Relaxed surfaces of Si2Cu3LiMgS7 (Cc)

Miller indices refer to the conventional cell with roughly a = 6.4 Å, b = 26.5 Å, c = 6.4 Å, beta = 107.1°. A slab's termination, or an adsorbate's site, needn't be the most stable one. Unless it was free, the lattice is the bulk crystal's, which may come from another functional.

A (130) slab (18 Cu, 6 Li, 6 Mg, 42 S and 12 Si atoms), relaxed in r2SCAN with the first 33 atoms held:
84
Lattice="6.3922 0 0 -2.9352 16.0816 0 0 0 29.0001" pbc="T T F"
Cu -0.747 10.926 11.715
S 4.477 4.022 11.789
Cu 1.471 15.609 12.185
S 0.268 8.853 12.421
Li 0.3 4.314 12.584
S 2.596 13.67 12.623
Cu 2.501 9.263 12.796
S 1.251 2.24 13.031
Cu -1.648 14.246 13.166
S 3.679 7.321 13.493
S -0.456 12.314 13.572
Mg 3.487 2.778 13.679
Si -0.6 7.842 14.046
S 4.697 0.785 14.133
Si 1.563 12.697 14.197
S 0.483 5.945 14.451
S 2.49 10.774 14.552
Si 0.324 1.239 14.71
Si 2.596 6.281 15.131
S -1.578 15.505 15.074
Mg -1.666 11.194 15.281
S 3.464 4.406 15.513
S -0.676 8.99 15.79
Cu 0.57 15.815 15.803
Cu -0.695 4.615 16.029
S 1.574 13.763 16.071
Li 1.539 9.633 16.34
S 0.335 2.624 16.362
Cu 3.688 14.42 16.74
S 2.52 7.517 16.815
Cu 2.449 3.023 17.211
S -1.689 12.348 17.446
Li 4.735 7.808 17.609
S 2.11 5.102 7.253
S 4.522 9.834 7.463
S 0.075 14.804 7.914
Cu 3.89 11.758 8.034
Li 1.524 0.498 8.34
Cu 4.055 5.45 8.294
S 5.592 3.734 8.409
S 1.462 8.785 8.479
Cu -0.036 10.46 8.608
Si 1.316 4.345 8.954
S 3.541 13.588 9.025
Si 3.437 9.114 9.16
S 2.429 2.43 9.461
S 4.399 7.223 9.606
Si -0.816 13.853 9.586
Mg 1.681 14.961 9.668
S 0.305 12.092 10.042
Si 4.526 2.82 10.072
Mg 0.293 7.653 10.232
S 5.508 0.962 10.437
S 1.229 5.454 10.746
Cu 2.517 12.309 10.735
Cu 1.334 1.147 11.046
S 3.515 10.267 11.013
S -0.641 15.192 11.297
Li 3.413 6.09 11.377
S 3.567 1.064 17.647
Cu 0.575 12.682 17.832
S -0.649 5.772 18
Cu 5.669 1.742 18.276
S 1.783 10.792 18.537
S -2.449 15.863 18.501
Mg 1.498 6.427 18.852
S 2.762 4.388 19.058
Si 3.869 11.302 19.118
Si 2.507 0.049 19.197
S -1.354 9.481 19.431
S 0.467 14.209 19.581
Si 4.774 4.911 19.732
Mg 2.81 14.313 19.828
S -0.553 3.072 20.137
Cu 1.687 2.888 20.256
Si 0.745 9.883 20.357
Cu 3.819 7.964 20.543
S 1.597 7.987 20.679
Cu 4.167 1.946 20.81
S 3.747 12.407 20.877
S 2.328 0.929 21.134
S 4.79 6.143 21.361
Li -0.396 12.9 21.363
S 0.666 10.989 22.02

A (041) slab (18 Cu, 6 Li, 6 Mg, 42 S and 12 Si atoms), relaxed in r2SCAN with the first 33 atoms held:
84
Lattice="6.4262 0 0 0.6798 17.9612 0 0 0 28.2536" pbc="T T F"
Li 5.415 8.439 11.412
Cu 3.197 13.268 11.636
Cu 0.277 0 11.823
S 1.279 7.611 11.906
Li 4.441 4.741 12.142
S 5.315 12.66 12.412
S 3.075 17.236 12.491
Cu 2.149 9.726 12.553
S 0.306 4.315 13.007
Cu 6.412 14.607 12.982
Mg 3.492 1.292 13.1
S 4.347 9.432 13.222
S 2.141 14.049 13.505
Si 1.352 6.174 13.63
S 5.819 1.016 13.825
S 3.363 5.753 14.008
Si 5.398 11.173 13.961
Si 3.158 15.812 14.098
S 1.013 10.58 14.317
Si 0.378 2.713 14.579
S 5.2 15.505 14.718
Mg 4.465 7.762 14.927
S 2.39 2.37 15.029
Cu 2.225 12.383 15.073
S 0.366 7.062 15.26
Cu 6.335 17.333 15.428
S 4.381 11.907 15.671
S 2.107 16.689 15.774
Li 3.468 4.311 15.887
Cu 1.25 9.14 16.111
Cu 5.436 13.833 16.298
S 5.759 3.483 16.382
Li 2.495 0.613 16.618
S 2.972 11.654 7.578
S 1.138 16.488 7.71
S 4.44 3.345 7.918
Cu 5.67 17.315 8.214
Cu 4.054 13.284 8.553
S 6.299 13.484 8.629
S 2.069 8.538 8.671
Cu 1.001 0.303 8.939
Mg 5.424 5.237 8.888
S 3.299 0.34 9.046
S 1.366 5.245 9.235
Si 3.235 10.359 9.184
Si 0.934 15.164 9.376
S 5.23 9.799 9.498
Si 4.408 2.109 9.58
S 3.012 14.715 9.925
Si 2.299 6.955 10.042
S 6.435 1.718 10.306
Mg 6.357 11.758 10.322
Cu 4.24 16.552 10.544
S 4.298 6.51 10.579
Cu 1.211 3.586 10.774
S 2.246 11.226 10.915
S 6.377 16.001 11.146
S 3.352 2.889 11.305
S 3.335 8.521 16.888
Cu 6.561 5.614 17.05
S 1.094 13.159 16.991
S 4.862 0.238 17.374
Cu 4.364 10.505 17.507
S 2.365 5.29 17.669
Mg 2.09 15.227 17.712
S 6.54 9.944 17.912
Si 5.854 2.007 18.107
S 4.486 15.013 18.198
Si 3.465 7.01 18.429
S 1.469 1.581 18.555
Si 1.06 11.737 18.622
S 5.448 6.434 18.849
Mg 2.876 3.474 19.043
Cu 0.511 8.119 19.109
S 3.135 11.529 19.189
Cu 4.72 13.12 19.278
Si 5.244 16.8 19.26
S 0.946 16.265 19.68
S 5.006 2.803 19.813
Cu 2.903 9.551 19.925
Li 2.786 17.742 20.017
S 2.403 7.509 20.21
S 6.433 12.234 20.387
Li 0.751 14.298 20.827

A (021) slab (12 Cu, 4 Li, 4 Mg, 28 S and 8 Si atoms), relaxed in r2SCAN with the first 20 atoms held:
56
Lattice="6.4262 0 0 -1.2667 14.5393 0 0 0 25.5791" pbc="T T F"
S 0.04 4.914 10.872
Cu 1.176 6.871 10.984
S 4.347 13.214 11.318
Si 0.238 0.559 11.485
S 3.374 6.366 11.512
Li 4.441 8.418 11.735
S 2.28 0.104 12.006
Cu 3.492 2.052 12.17
S 0.306 8.279 12.689
Si 1.352 10.24 12.709
S 5.648 1.783 12.886
Cu 0.277 3.809 12.89
S 3.363 9.956 13.198
Mg 4.465 12.15 13.454
S 2.396 3.326 13.749
Mg 3.492 5.432 13.708
S 0.366 11.586 13.987
Cu 1.25 13.826 14.157
S 5.819 5.393 14.483
Si 0.378 7.239 14.677
Si 3.035 12.712 6.987
S 1.912 10.835 7.283
S 5.111 12.359 7.387
S 4.401 5.717 8.14
Mg -0.164 14.251 8.133
Mg 5.366 7.806 8.544
S 2.185 14.138 8.468
S 1.3 7.907 8.92
Si 2.189 9.796 9.113
Cu 4.436 1.424 9.211
S 0.222 1.456 9.507
S 4.227 9.595 9.66
Li 5.316 11.662 9.719
Cu 1.28 3.348 10.046
Si 4.434 5.066 10.114
S 3.444 3.152 10.151
Cu 2.135 13.282 10.588
S 1.207 11.07 10.653
Cu 5.652 0.917 15.05
S 3.329 13.415 15.106
S 2.4 6.951 15.225
Li 3.659 9.024 15.487
S 1.402 0.603 15.647
Si 2.374 2.543 15.77
Cu 6.032 3.924 16.113
S -0.519 8.424 16.129
Cu 0.359 10.582 16.2
S 4.446 2.403 16.35
S 2.524 10.434 16.947
Si 3.493 12.279 17.007
Li 1.607 5.933 17.178
S 1.425 3.611 17.315
Cu 0.647 13.749 17.327
S -0.857 12.049 17.458
Cu 4.167 0.73 17.64
S 2.5 13.406 18.558
